Relaxed structures: amorphous Si51Al25Y24 oxynitride with 8% N

A learned potential made each cell by melting and quenching, and DFT then relaxed it at 0 K.

A cell of the glass, with its volume free (Al10N5O59Si19Y9), relaxed in r2SCAN+rVV10:
102
Lattice="10.801 0 0 0 10.801 0 0 0 10.801" pbc="T T T"
O 7.333 7.975 0.064
O 2.386 9.68 0.08
N 6.017 5.616 0.347
O 0.868 7.014 0.292
Si 7.955 9.421 0.452
Si 2.311 6.467 0.682
O 2.161 4.854 0.763
Si 7.442 6.492 0.781
Al 5.508 3.844 0.889
O 4.903 8.08 0.947
O 2.965 1.426 1.019
O 6.762 2.614 0.997
Y 10.452 5.056 1.026
Si 0.027 1.564 1.068
O 9.15 1.592 1.274
Si 2.369 10.708 1.283
O 0.789 0.249 1.67
O 0.503 2.96 1.7
Si 8.082 2.664 1.916
O 8.501 4.235 2.029
O 2.902 7.011 2.091
O 7.977 9.4 2.094
O 7.368 6.822 2.444
Al 4.095 8.439 2.533
O 3.334 10.118 2.492
O 4.896 3.73 2.629
Y 2.164 3.977 2.796
N 0.547 5.577 3.073
Si 7.293 8.371 3.125
O 0.849 8.496 3.269
O 7.86 2.328 3.528
O 5.747 8.871 3.475
Al 1.754 6.979 3.569
O 5.119 1.087 3.738
Si 4.622 2.615 3.903
Y 7.065 4.749 3.858
Al 3.388 0.425 4.034
O 1.571 0.218 4.224
N 2.956 2.338 4.167
O 3.299 8 4.178
Si 0.674 9.645 4.372
O 10.408 1.96 4.487
Al 10.586 5.075 4.635
O 7.992 8.205 4.565
O 2.637 5.697 4.733
Si 8.972 2.533 4.776
O 9.056 4.194 4.784
O 5.425 3.584 5.048
O 10.038 9.962 4.953
Al 1.271 1.885 5.111
Al 5.649 9.82 5.137
O 1.04 3.881 5.416
O 6.966 5.982 5.495
N 3.9 10.172 5.514
Si 3.057 8.694 5.648
O 1.427 8.923 5.744
O 10.564 6.452 5.759
O 6.941 10.707 5.791
Si 7.373 7.468 5.906
Si 2.245 4.847 6.028
O 8.171 2.148 6.124
O 5.957 8.277 6.176
O 1.597 1.383 6.736
Si 5.024 3.515 6.696
Si 7.658 0.796 6.883
O 4.774 1.975 6.923
O 3.512 4.25 6.86
Y 10.139 9.262 6.946
O 3.443 7.85 6.975
O 8.249 7.531 7.247
Si 10.797 6.246 7.341
O 1.489 5.479 7.395
Y 3.447 0.532 7.6
O 6.008 4.339 7.64
O 8.892 0.055 7.657
Al 4.994 8.16 7.692
O 9.64 5.142 7.809
O 10.296 2.461 8.02
O 6.867 1.174 8.286
O 0.077 7.549 8.259
O 5.081 9.759 8.284
Al 0.848 1.379 8.436
O 0.743 10.368 8.393
Y 7.445 5.543 8.621
Si 9.937 3.818 8.78
O 5.56 7.12 9.012
N 2.388 2.19 9.134
Al 5.911 0.069 9.289
Y 2.48 4.392 9.252
O 8.496 3.564 9.473
Y 8.703 1.213 9.658
O 0.317 4.357 9.74
O 4.526 0.866 9.823
Y 0.539 8.965 10.056
O 0.038 1.397 10.261
O 3.425 6.543 10.257
Si 3.494 1.943 10.354
O 4.23 3.404 10.585
Si 5.009 6.957 10.579
O 9.384 9.745 10.612
O 7.034 10.58 10.587
O 8.73 5.975 10.795

A cell of the glass, with its volume free (Al8N5O56Si19Y9), relaxed in r2SCAN+rVV10:
97
Lattice="10.7425 0 0 0 10.7425 0 0 0 10.7425" pbc="T T T"
O 8.614 3.446 0.044
O 8.243 8.393 0.408
O 5.93 2.358 0.584
O 10.341 1.335 0.682
O 7.51 0.348 0.761
O 2.768 2.809 0.772
O 4.925 10.396 0.833
Al 3.672 9.132 0.951
O 0.049 9.417 0.964
Si 5.079 6.342 1.142
Al 9.683 7.653 1.082
Si 2.267 6.103 1.43
O 2.229 7.711 1.423
O 4.974 7.927 1.423
O 8.833 6.001 1.478
Si 6.918 1.585 1.635
O 6.293 5.544 1.82
Y 3.815 1.39 1.876
Y 6.809 9.355 1.931
O 3.776 5.657 1.951
O 2.585 10.127 2.001
O 1.213 5.276 2.309
O 8.109 2.42 2.351
Al 1.258 8.96 2.367
Si 7.655 6.026 2.659
O 10.336 7.912 2.656
O 5.997 0.973 2.884
N 7.357 7.474 3.389
Si 8.605 3.254 3.616
Si 0.514 4.728 3.643
O 8.102 4.782 3.59
O 3.691 2.492 3.788
N 10.308 3.296 3.768
O 7.802 9.947 3.848
Y 4.116 4.602 4.11
Si 10.567 7.618 4.244
N 1.368 8.422 4.175
O 10.611 5.973 4.417
O 1.668 4.091 4.654
Si 7.819 8.499 4.698
O 7.919 2.58 4.938
Y 6.464 0.476 5.081
O 5.911 4.414 5.098
O 3.057 6.231 5.073
Si 0.452 2.929 5.239
Al 3.077 1.917 5.31
Si 2.348 7.673 5.331
N 9.377 8.108 5.311
O 1.333 1.607 5.405
O 3.935 0.426 5.614
Si 6.807 3.383 5.946
O 3.563 8.616 5.852
N 6.739 8.951 5.976
O 6.003 2.087 6.427
O 3.446 3.242 6.478
O 10.667 3.774 6.489
O 1.226 7.346 6.475
Si 3.645 9.987 6.658
Y 1.78 5.12 6.869
O 9.337 0.242 7.036
Y 10.503 9.071 6.999
O 7.601 4.109 7.161
Y 9.142 5.748 7.404
Si 6.114 8.731 7.493
O 2.321 10.173 7.605
O 4.913 9.909 7.677
O 5.512 7.259 7.94
Si 3.932 3.289 8.056
O 4.889 4.674 8.21
O 9.13 7.883 8.164
O 0.329 5.631 8.347
Si 9.03 0.913 8.431
O 2.957 6.492 8.45
O 2.49 3.667 8.722
Si 4.522 6.23 8.711
O 7.567 1.463 8.815
O 4.752 2.173 8.828
O 6.895 9.3 8.856
O 10.056 2.064 8.966
O 1.015 8.428 9.003
Si 2.09 9.617 9.151
Y 6.909 3.622 9.294
O 8.276 5.427 9.347
Al 1.193 6.697 9.425
Al 8.429 8.763 9.466
O 9.475 10.34 9.549
Y 5.779 0.429 9.707
O 1.323 0.118 9.879
O 3.379 9.139 9.943
O 4.998 6.085 10.291
Al 1.988 3.802 10.396
Si 9.959 2.615 10.501
O 0.215 3.892 10.648
O 2.166 5.596 10.648
Al 9.43 5.205 10.674
O 10.567 6.675 10.662
Si 10.684 10.664 10.713

A cell of the glass, with its volume free (Al10N5O59Si19Y9), relaxed in r2SCAN+rVV10:
102
Lattice="10.8977 0 0 0 10.8977 0 0 0 10.8977" pbc="T T T"
O 8.799 2.1 0
O 3.096 2.853 0.129
O 0.558 3.577 0.143
O 2.55 5.451 0.28
Si 3.058 9.743 0.292
O 9.323 4.515 0.991
O 4.292 9.052 1.037
O 4.846 6.347 1.14
O 10.733 8.08 1.114
O 7.629 0.018 1.232
Y 8.8 6.903 1.232
O 1.779 9.895 1.344
Si 10.799 4.045 1.58
Si 6.449 4.077 1.649
O 6.9 8.067 1.759
O 4.847 3.85 2.004
Si 1.057 8.615 2.018
Y 5.802 10.268 2.055
O 7.272 2.833 2.197
Si 5.921 6.875 2.246
O 0.705 5.19 2.293
O 4.598 1.088 2.426
O 10.805 2.668 2.487
N 7.028 5.521 2.503
Y 2.861 5.476 2.585
O 2.157 7.59 2.63
O 2.645 3.005 2.834
Si 4.308 2.553 2.991
Si 1.275 2.314 3.408
O 0.319 9.062 3.444
O 1.284 0.725 3.501
O 9.027 6.903 3.511
O 5.081 7.101 3.627
Y 8.535 2.225 3.764
Si 8.154 5.525 3.891
O 9.132 4.262 4.003
O 6.999 0.426 4.231
Al 9.894 8.136 4.364
Al 0.112 10.654 4.402
N 4.881 2.867 4.512
O 9.25 9.791 4.564
O 1.041 3.077 4.849
O 2.697 5.828 4.75
Y 2.186 8.116 4.852
O 6.949 8.769 4.883
O 10.207 1.205 5.102
Al 5.509 7.861 5.181
Si 7.728 10.146 5.162
Al 5.925 1.581 5.283
O 7.44 5.629 5.32
O 4.186 9.074 5.409
O 0.008 7.495 5.572
O 7.308 2.72 5.666
O 1.125 9.95 5.687
Y 5.576 4.545 5.792
Si 0.339 2.164 5.988
O 4.92 0.559 6.279
Si 2.414 5.58 6.339
O 5.336 6.733 6.491
O 7.799 10.727 6.635
O 1.55 1.346 6.728
O 0.899 5.236 6.749
Si 4.476 10.016 6.788
O 3.567 4.536 6.861
O 2.653 7.155 6.854
Y 8.587 4.124 6.973
O 10.306 2.755 7.147
Al 10.886 6.685 7.125
Si 1.424 10.667 7.121
O 2.881 9.901 7.529
O 9.194 6.309 7.576
N 5.571 9.261 7.805
O 6.514 4.107 7.9
Al 5.43 7.468 8.1
Al 7.214 10.05 8.143
O 0.22 10.497 8.152
Al 3.658 3.761 8.418
O 0.735 7.654 8.376
Al 2.475 8.078 8.446
O 8.378 8.726 8.43
O 4.034 2.109 8.728
Si 8.346 7.137 8.75
O 2.056 4.141 8.981
N 6.768 6.543 9.042
O 3.945 7.277 9.135
Y 10.577 1.723 9.203
O 9.069 3.896 9.177
Si 6.327 4.903 9.315
O 7.39 0.318 9.441
O 4.678 4.841 9.518
O 1.622 1.278 9.624
Y 10.702 8.976 9.838
Si 3.152 1.568 9.975
O 2.213 8.968 10.002
O 9.277 7.095 10.085
Al 4.012 6.199 10.515
O 9.773 10.83 10.46
Si 2.048 4.014 10.564
O 3.733 0.234 10.663
Si 8.503 3.68 10.655
Si 8.282 0.505 10.769
N 6.909 4.258 10.83

A cell of the glass, with its volume free (Al10N5O59Si19Y9), relaxed in r2SCAN+rVV10:
102
Lattice="10.8431 0 0 0 10.8431 0 0 0 10.8431" pbc="T T T"
Si 0.098 0.516 0.258
O 8.505 6.191 0.294
O 4.639 1.842 0.405
O 5.405 6.457 0.379
O 10.758 9.768 0.426
Y 2.064 8.805 0.528
Si 1.858 4.913 0.58
Y 8.484 9.516 0.581
Si 9.847 5.391 0.716
O 6.314 10.506 0.903
Al 6.931 6.373 1.097
Al 6.661 1.431 1.393
Y 2.778 1.575 1.42
O 9.436 3.984 1.47
O 2.041 6.309 1.522
O 0.211 1.421 1.615
O 1.562 3.664 1.67
O 2.37 10.419 1.95
O 8.217 0.763 1.959
O 7.262 7.875 2.021
Al 10.769 3.043 2.113
O 10.32 6.202 2.181
O 6.74 5.124 2.318
O 6.399 2.559 2.73
Si 0.993 6.604 2.756
O 9.68 9.809 2.811
O 1.023 8.204 2.917
O 4.853 8.461 3.187
Si 6.078 4.01 3.33
Si 6.428 8.466 3.328
Si 8.521 0.013 3.354
O 3.915 1.187 3.521
Y 8.735 5.081 3.645
O 10.335 3.423 3.794
O 4.487 3.846 3.812
Y 3.312 9.854 3.754
N 7.222 9.866 3.913
Al 10.808 9.185 4.015
O 1.351 5.827 4.081
O 8.961 0.819 4.638
Si 4.2 2.368 4.563
O 6.819 4.546 4.688
O 6.937 7.639 4.794
O 1.332 9.725 5.003
O 9.503 8.851 5.213
O 2.821 2.751 5.312
Si 10.511 2.889 5.305
O 9.325 6.107 5.324
Si 7.876 8.992 5.261
O 0.445 1.466 5.451
Y 2.571 5.104 5.607
O 5.3 2.064 5.78
O 4.039 6.865 5.856
O 3.769 9.669 5.942
O 9.151 2.863 6.136
O 0.744 3.805 6.209
Al 1.701 2.154 6.507
Y 5.998 5.997 6.554
Y 9.46 0.457 6.695
Si 4.116 8.282 6.694
O 7.659 9.659 6.743
Al 1.916 9.822 6.67
O 4.313 4.229 6.817
Si 9.251 6.394 6.885
Si 5.426 3.055 7.063
O 6.789 3.884 7.288
O 2.312 0.605 7.402
O 7.828 7.038 7.401
O 10.492 7.27 7.459
O 5.521 8.156 7.479
O 2.638 8.318 7.518
Al 8.427 3.403 7.639
O 9.331 4.979 7.643
O 0.259 9.82 7.556
O 2.13 5.494 7.92
O 0.21 1.823 8.039
O 8.104 1.56 8.116
Al 7.258 8.609 8.176
O 2.331 2.872 8.307
Si 10.499 8.593 8.453
O 4.94 2.647 8.597
Y 0.29 4.156 8.572
Al 3.529 4.279 8.602
Si 1.624 1.359 8.74
Al 2.06 7.1 8.674
O 4.844 5.585 8.761
O 9.024 8.928 9.028
O 5.404 0.229 9.286
O 9.168 3.341 9.362
O 0.814 8.078 9.478
Si 8.445 1.924 9.697
Si 5.508 1.74 9.881
O 6.679 8.889 9.863
O 3.148 7.194 10.016
Si 4.264 6.019 10.23
N 1.564 0.873 10.295
O 9.474 0.829 10.356
Si 5.486 9.891 10.448
N 7.024 2.102 10.535
N 3.235 4.621 10.485
N 0.375 5.182 10.592
O 4.03 9.441 10.814

A cell of the glass, with its volume free (Al9N5O56Si19Y8), relaxed in r2SCAN+rVV10:
97
Lattice="10.7994 0 0 0 10.7994 0 0 0 10.7994" pbc="T T T"
N 7.934 3.733 0.003
Si 9.6 4.013 0.196
Si 1.5 8.823 0.493
O 3.952 5.681 0.72
Si 0.372 6.303 0.656
O 3.673 3.105 0.853
O 1.427 5.151 0.895
Al 4.104 7.386 1.038
N 6.894 1.212 1.108
O 2.52 8.038 1.444
O 0.563 9.797 1.424
O 2.104 1.192 1.539
O 4.585 0.041 1.587
Al 2.91 4.57 1.584
Al 7.209 2.943 1.651
O 9.992 3.78 1.758
O 10.583 7.006 1.946
Si 6.095 0.143 2.184
O 5.319 7.687 2.197
Si 0.978 0.331 2.263
O 5.894 3.705 2.528
O 10.43 1.195 2.56
O 7.08 9.702 2.588
Y 3.942 2.091 2.865
Si 9.883 2.677 2.951
O 8.268 2.612 3.181
O 2.6 4.038 3.235
O 5.758 0.95 3.564
Al 10.589 7.329 3.606
O 1.72 10.749 3.684
Si 5.067 7.546 3.765
O 9.147 8.352 3.905
Al 5.741 4.596 4.024
Si 7.66 9.057 3.959
O 4.738 5.995 4.117
O 10.737 3.263 4.209
O 3.911 8.55 4.242
Al 1.291 4.422 4.336
N 6.564 7.908 4.6
O 0.807 8.391 4.647
N 0.203 5.868 4.657
O 7.282 5.222 4.821
O 5.05 3.297 5.001
O 8.016 10.278 5.014
Y 7.076 1.503 5.134
Si 1.871 0.484 5.207
O 2.904 1.716 5.18
Al 2.514 8.576 5.18
O 0.286 0.813 5.57
Si 7.06 6.681 5.655
Y 9.249 4.731 5.792
Y 9.951 9.404 5.851
O 8.951 2.508 6
Al 3.681 3.062 6.047
O 2.123 4.077 6.041
Al 0.794 6.802 6.168
O 2.307 10.059 6.155
O 8.508 6.965 6.36
O 2.461 7.303 6.406
Si 10.181 1.699 6.638
O 5.893 1.009 6.809
O 5.984 6.219 6.784
O 0.126 5.393 7.191
O 0.031 7.998 7.25
O 9.509 0.362 7.355
Si 1.186 4.175 7.459
N 0.379 2.639 7.631
O 4.323 2.953 7.715
Si 5.664 2.02 7.987
O 6.983 2.944 8.181
O 4.714 9.377 8.201
O 8.487 5.006 8.321
Si 5.652 6.323 8.35
Y 2.893 8.264 8.394
O 4.074 6.379 8.578
Y 9.397 7.07 8.624
O 1.976 4.624 8.728
O 6.583 7.561 8.942
Si 9.405 10.755 8.978
O 9.174 9.199 9.068
Si 7.451 4.138 9.197
Si 0.672 2.075 9.276
O 6.018 4.993 9.265
Si 5.618 8.837 9.423
O 0.008 0.595 9.502
O 8.204 0.899 9.516
O 5.496 1.379 9.528
O 2.249 2.034 9.477
Y 3.781 4.267 9.712
O 2.185 9.678 10.092
O 10.613 3.084 10.182
O 6.513 9.896 10.232
Si 6.837 0.678 10.336
O 0.732 7.581 10.428
O 4.482 8.256 10.395
Y 3.401 0.669 10.647
O 9.934 5.606 10.594

A cell of the glass, with its volume free (Al9N5O59Si19Y10), relaxed in r2SCAN+rVV10:
102
Lattice="10.9179 0 0 0 10.9179 0 0 0 10.9179" pbc="T T T"
N 4.037 2.103 0.046
O 7.592 2.72 0.135
O 2.34 4.68 0.224
Al 5.571 5.588 0.188
Y 6.794 8.75 0.22
O 0.32 6.343 0.28
Si 4.644 0.637 0.591
O 3.33 10.584 0.782
O 0.959 1.075 0.939
O 5.947 6.99 1.086
O 8.787 6.762 1.203
Y 9.406 2.521 1.399
O 5.382 4.366 1.523
Al 1.274 5.562 1.528
Si 2.064 0.191 1.704
Y 3.331 3.264 1.887
O 5.251 0.985 2.098
O 1.333 9.711 2.097
O 0.321 4.07 2.152
O 8.114 4.338 2.205
O 6.349 9.459 2.264
O 7.905 0.72 2.461
O 3.413 8.103 2.555
Si 6.551 4.299 2.695
O 2.613 5.304 2.731
Si 6.429 0.078 2.812
O 2.651 1.218 2.835
O 0.901 7.118 2.82
Al 8.44 6.061 2.854
Si 1.922 8.446 2.899
Y 5.387 7.628 3.058
O 6.667 5.773 3.417
O 9.606 2.596 3.591
O 6.236 3.111 3.725
Si 10.645 3.81 3.675
O 8.294 7.509 3.912
O 10.031 5.362 4
O 10.485 10.559 4.181
O 3.527 3.645 4.262
Si 3.04 5.199 4.337
N 6.144 0.072 4.479
Al 0.411 6.568 4.463
O 1.741 8.888 4.486
Y 8.681 0.749 4.572
O 4.317 6.201 4.605
Y 3.819 1.476 4.748
O 0.841 3.297 4.705
Si 0.366 9.532 5.048
O 10.45 8.003 5.174
Si 8.761 8.061 5.315
Al 6.471 3.217 5.448
N 1.791 5.797 5.426
O 5.821 8.305 5.583
Si 5.474 9.963 5.624
O 8.38 9.552 5.743
O 3.889 10.292 5.764
O 7.916 2.361 5.95
Al 5.525 6.439 5.85
O 6.408 4.896 6.078
O 2.123 1.441 6.153
Si 0.957 2.541 6.165
N 5.125 2.439 6.427
O 10.454 1.908 6.577
O 0.59 9.998 6.57
O 8.438 7.141 6.724
Si 1.329 5.381 7.045
O 1.221 3.784 7.177
O 10.782 6.123 7.212
O 5.946 10.64 7.165
Al 8.918 2.166 7.357
O 4.879 6.375 7.454
Si 5.371 1.279 7.591
Y 2.567 10.284 7.619
O 8.867 0.409 7.891
Si 9.683 7.061 7.9
Y 7.535 9.156 7.882
Al 10.378 10.317 7.936
O 9.877 8.643 8.03
Y 5.653 4.243 8.053
O 3.911 1.048 8.425
O 3.494 8.51 8.387
O 8.453 3.415 8.526
O 2.056 5.788 8.459
O 6.333 1.94 8.686
Si 4.569 7.374 8.747
O 3.61 3.754 8.936
O 6.022 8.06 9.107
O 0.734 10.637 9.057
O 1.691 2.123 9.415
O 9.203 6.606 9.382
Si 3.269 2.213 9.498
Si 2.929 5.133 9.675
O 8.187 9.632 9.847
Y 7.764 0.829 9.945
O 6.787 4.916 9.934
N 4.26 6.133 9.927
Si 8.064 3.882 10.034
Al 0.539 1.067 10.162
O 9.802 1.51 10.387
O 5.832 10.775 10.727
O 9.386 4.512 10.771
Si 9.689 6.145 10.911
